Relaxed point defects in BaMg8Al4 (I4/mmm)

Each is one defect in a periodic cell, named by the atoms that it adds and removes. Nearby atoms may have rearranged, and its site needn't be the most stable one. Unless it was free, the lattice is the bulk crystal's, which may come from another functional.

One interstitial H atom (Al12Ba3HMg24), relaxed in r2SCAN with the lattice free:
40
Lattice="0 -10.0304 0 10.0304 0 0 -5.0152 5.0152 8.6883" pbc="T T T"
Al 2.478 -7.524 1.412
Al 7.493 -7.524 1.412
Al 2.478 -2.508 1.412
Al 7.493 -2.508 1.412
Mg -0.03 -7.811 2.859
Mg -1.514 -5.016 2.863
Mg 1.455 -5.016 2.863
Ba 4.985 -5.016 2.9
Mg -0.03 -2.221 2.859
Mg 4.985 -1.485 2.863
Mg 2.19 -0.001 2.859
Mg 7.78 -0.001 2.859
Mg 4.985 1.483 2.863
Al 2.48 -7.522 4.32
Al 7.491 -7.522 4.32
Al 2.48 -2.51 4.32
Al 7.491 -2.51 4.32
Mg -0.03 -6.498 5.757
Mg -2.809 -5.016 5.757
Mg 2.75 -5.016 5.757
H 4.985 -5.016 5.757
Mg -0.03 -3.534 5.757
Mg 4.985 -2.781 5.757
Ba -0.03 -0.001 5.757
Mg 3.503 -0.001 5.757
Mg 6.468 -0.001 5.757
Mg 4.985 2.779 5.757
Al -2.539 -2.51 7.194
Al 2.48 -2.51 7.194
Al -2.539 2.509 7.194
Al 2.48 2.509 7.194
Ba 4.985 -5.016 8.613
Mg -1.514 -5.016 8.651
Mg 1.455 -5.016 8.651
Mg -0.03 -2.221 8.655
Mg 4.985 -1.485 8.651
Mg -2.25 -0.001 8.655
Mg 2.19 -0.001 8.655
Mg 4.985 1.483 8.651
Mg -0.03 2.219 8.655

One interstitial F atom (Al20Ba5FMg40), relaxed in r2SCAN with the lattice free:
66
Lattice="0 -10.0886 0 -5.0443 5.0443 14.3219 -20.1772 0 28.6438" pbc="T T T"
Mg -1.449 -5.075 2.863
Al -2.493 -7.597 4.294
Al -2.493 -2.552 4.294
Mg -2.775 -5.075 5.73
Mg -3.541 -0.03 5.716
Mg -5.015 -8.644 8.596
Ba -5.015 -5.075 8.592
Mg -5.015 -1.505 8.596
Mg -6.494 -0.03 11.449
Mg -7.265 -5.075 11.459
Mg -5.015 -2.825 11.459
Mg -5.015 2.764 11.459
Al -7.54 -7.599 12.895
Al -7.54 -2.55 12.895
Mg -10.06 -7.853 14.317
Mg -8.581 -5.075 14.317
Mg -10.06 -2.296 14.317
F -10.06 -0.03 14.317
Mg -7.794 -0.03 14.317
Al -7.54 -2.55 15.74
Al -7.54 2.489 15.74
Mg -10.06 -6.553 17.185
Mg -7.265 -5.075 17.176
Mg -10.06 -3.596 17.185
Ba -10.06 -0.03 17.196
Al -12.582 -7.596 18.616
Al -12.582 -2.553 18.616
Mg -11.534 -5.075 20.038
Mg -10.06 -2.271 20.051
Mg -12.3 -0.03 20.051
Mg -10.06 2.21 20.051
Al -12.582 -2.552 21.478
Al -12.582 2.492 21.478
Mg -15.104 -7.315 22.905
Mg -12.863 -5.075 22.905
Mg -15.104 -2.834 22.905
Mg -13.629 -0.03 22.918
Al -12.581 -2.552 24.34
Al -12.581 2.491 24.34
Ba -15.104 -5.075 25.76
Mg -15.104 -1.509 25.771
Mg -17.898 -0.03 25.781
Mg -15.104 1.448 25.771
Al -17.623 -7.594 27.217
Al -17.623 -2.555 27.217
Mg -20.148 -6.554 28.639
Mg -17.369 -5.075 28.639
Mg -20.148 -3.596 28.639
Ba -20.148 -0.03 28.639
Mg -16.583 -0.03 28.639
Al -17.623 -2.555 30.062
Al -17.623 2.495 30.062
Mg -20.148 -7.869 31.497
Mg -18.67 -5.075 31.507
Mg -20.148 -2.28 31.497
Mg -17.898 -0.03 31.497
Mg -20.148 -3.6 34.36
Ba -20.148 -0.03 34.364
Mg -20.148 3.539 34.36
Al -22.67 -2.552 35.8
Al -22.67 2.492 35.8
Mg -21.623 -5.075 37.24
Mg -22.389 -0.03 37.227
Al -22.671 -2.553 38.662
Al -22.671 2.492 38.662
Mg -23.714 -0.03 40.093

One interstitial O atom (Al20Ba5Mg40O), relaxed in r2SCAN with the lattice free:
66
Lattice="0 -10.0916 0 -5.0458 5.0458 14.2727 -20.1832 0 28.5454" pbc="T T T"
Mg -1.481 -5.041 2.855
Al -2.529 -7.564 4.293
Al -2.529 -2.518 4.293
Mg -2.814 -5.041 5.724
Mg -3.577 0.005 5.731
Al -2.53 -2.519 7.154
Al -2.53 2.529 7.154
Mg -5.052 -8.605 8.604
Ba -5.052 -5.041 8.594
Mg -5.052 -1.476 8.604
Mg -7.138 -5.041 11.429
O -5.052 -5.041 11.429
Mg -5.052 -2.954 11.429
Mg -6.52 0.005 11.429
Mg -5.052 2.964 11.429
Al -7.584 -7.572 12.835
Al -7.584 -2.509 12.835
Mg -8.617 -5.041 14.255
Ba -5.052 -5.041 14.265
Mg -5.052 -1.476 14.255
Mg -7.854 0.005 14.273
Mg -5.052 1.486 14.255
Al -7.574 -2.519 15.704
Al -7.574 2.529 15.704
Mg -10.098 -6.516 17.127
Mg -7.29 -5.041 17.135
Mg -10.098 -3.566 17.127
Ba -10.098 0.005 17.135
Al -12.621 -7.564 18.566
Al -12.621 -2.518 18.566
Mg -11.573 -5.041 20.004
Mg -10.098 -2.233 19.997
Mg -12.336 0.005 19.997
Mg -10.098 2.243 19.996
Al -12.62 -2.517 21.427
Al -12.62 2.527 21.427
Mg -15.144 -7.285 22.858
Mg -12.9 -5.041 22.858
Mg -15.144 -2.797 22.858
Mg -13.662 0.005 22.876
Al -12.629 -2.527 24.296
Al -12.629 2.537 24.296
Ba -15.144 -5.041 25.702
Mg -15.144 -1.463 25.702
Mg -18.103 0.005 25.702
Mg -15.144 1.473 25.702
Al -17.658 -7.555 27.108
Al -17.658 -2.527 27.108
Mg -17.388 -5.041 28.546
Mg -15.144 -2.797 28.546
Mg -16.625 0.005 28.528
Mg -15.144 2.807 28.546
Al -17.667 -2.517 29.977
Al -17.667 2.527 29.977
Mg -20.189 -7.849 31.407
Mg -18.714 -5.041 31.4
Mg -20.189 -2.233 31.407
Mg -17.952 0.005 31.407
Mg -20.189 -3.566 34.276
Ba -20.189 0.005 34.269
Mg -20.189 3.576 34.276
Mg -21.671 -5.041 37.149
Mg -22.434 0.005 37.131
Al -22.704 -2.509 38.569
Al -22.704 2.519 38.569
Mg -23.767 0.005 39.975

One interstitial He atom (Al20Ba5HeMg40), relaxed in r2SCAN with the lattice free:
66
Lattice="0 -10.115 0 -5.0575 5.0575 14.3558 -20.2301 0 28.7116" pbc="T T T"
Mg -1.478 -5.058 2.863
Al -2.528 -7.587 4.3
Al -2.528 -2.528 4.3
Mg -2.813 -5.058 5.718
Mg -3.578 0 5.737
Al -2.527 -7.588 7.159
Al -2.527 -2.527 7.159
Mg -5.058 -8.635 8.56
Ba -5.058 -5.058 8.572
Mg -5.058 -1.481 8.56
He -5.058 -5.058 11.182
Mg -7.58 -5.058 11.494
Mg -5.058 -2.535 11.494
Mg -6.586 0 11.479
Mg -5.058 2.535 11.494
Al -7.566 -7.566 12.925
Al -7.566 -2.549 12.925
Mg -8.638 -5.058 14.413
Mg -7.855 0 14.353
Al -7.589 -2.526 15.799
Al -7.589 2.526 15.799
Mg -10.115 -6.536 17.219
Mg -7.296 -5.058 17.236
Mg -10.115 -3.579 17.219
Ba -10.115 0 17.211
Al -12.645 -7.585 18.656
Al -12.645 -2.53 18.656
Mg -11.595 -5.058 20.093
Mg -10.115 -2.244 20.074
Mg -12.359 0 20.074
Mg -10.115 2.244 20.074
Al -12.645 -7.585 21.515
Al -12.645 -2.53 21.515
Mg -13.692 0 22.916
Mg -15.173 -7.316 22.961
Mg -12.914 -5.058 22.961
Mg -15.173 -2.799 22.961
Al -12.626 -2.511 24.396
Al -12.626 2.511 24.396
Ba -15.173 -5.058 25.837
Mg -15.173 -1.529 25.835
Mg -17.707 0 25.849
Mg -15.173 1.529 25.835
Al -17.722 -7.607 27.281
Al -17.722 -2.508 27.281
Mg -17.433 -5.058 28.709
Mg -15.173 -2.797 28.709
Ba -20.23 0 28.725
Mg -15.173 2.797 28.709
Mg -20.23 -6.535 28.769
Mg -20.23 -3.58 28.769
Mg -16.65 0 28.769
Al -17.699 -2.531 30.155
Al -17.699 2.531 30.155
Mg -20.23 -7.876 31.592
Mg -18.752 -5.058 31.575
Mg -20.23 -2.239 31.592
Mg -17.991 0 31.592
Mg -20.23 -3.578 34.448
Mg -20.23 3.578 34.448
Ba -20.23 0 34.453
Mg -21.711 -5.058 37.272
Mg -22.488 0 37.317
Al -22.777 -2.547 38.752
Al -22.777 2.547 38.752
Mg -23.759 0 40.19

One interstitial C atom (Al20Ba5CMg40), relaxed in r2SCAN with the lattice free:
66
Lattice="0.0624 -10.1108 0.0561 -5.0033 5.0033 14.2433 -20.0549 -0.0419 28.4866" pbc="T T T"
Mg -1.425 -5.072 2.858
Al -2.445 -7.605 4.324
Al -2.517 -2.552 4.277
Mg -2.761 -5.057 5.723
Mg -3.561 0.005 5.705
Al -2.499 -2.525 7.141
Al -2.475 -7.574 7.191
Mg -4.995 -8.633 8.561
Ba -4.984 -5.066 8.598
Mg -5.082 -1.485 8.659
Mg -6.623 -0.056 11.416
Mg -5.025 2.744 11.39
Mg -7.167 -5.139 11.468
Mg -4.911 -2.883 11.468
C -8.356 -1.694 12.159
Al -7.462 -7.654 12.88
Al -7.155 -2.895 13.146
Mg -9.88 -2.223 14.074
Mg -7.827 -0.17 14.074
Mg -5.003 1.385 14.239
Mg -8.484 -5.18 14.377
Al -7.51 2.413 15.665
Al -7.482 -2.567 15.799
Mg -9.964 -6.583 17.147
Mg -9.981 -3.621 17.102
Ba -10.006 -0.044 17.084
Mg -7.156 -5.139 17.178
Al -12.501 -2.529 18.52
Al -12.497 -7.602 18.574
Mg -11.46 -5.081 19.975
Mg -9.996 -2.285 19.966
Mg -12.266 -0.022 19.978
Mg -10.027 2.217 19.978
Al -12.489 -7.609 21.442
Al -12.528 -2.547 21.385
Mg -15.02 -7.311 22.805
Mg -12.787 -5.078 22.805
Mg -15.044 -2.754 22.792
Mg -13.568 0.036 22.902
Al -12.506 -2.581 24.251
Al -12.645 2.595 24.539
Ba -15.117 -4.982 25.604
Mg -17.797 -0.022 25.633
Mg -15.01 -1.435 25.691
Mg -14.997 1.576 25.66
Al -17.448 -7.633 27.123
Al -17.541 -2.557 27.074
Mg -17.202 -5.104 28.531
Mg -14.994 -2.896 28.531
Ba -20.003 -0.095 28.504
Mg -16.438 -0.043 28.482
Mg -19.922 -6.611 28.62
Al -17.466 2.463 29.908
Al -17.496 -2.602 29.966
Mg -19.962 -7.939 31.422
Mg -18.519 -5.131 31.39
Mg -20.029 -2.325 31.358
Mg -17.773 -0.069 31.358
Mg -20.02 -3.635 34.218
Ba -20.043 -0.055 34.212
Mg -20.062 3.518 34.192
Mg -21.472 -5.097 37.048
Mg -22.348 -0.05 37.035
Al -22.52 -2.589 38.494
Al -22.58 2.482 38.456
Mg -23.666 -0.085 39.935
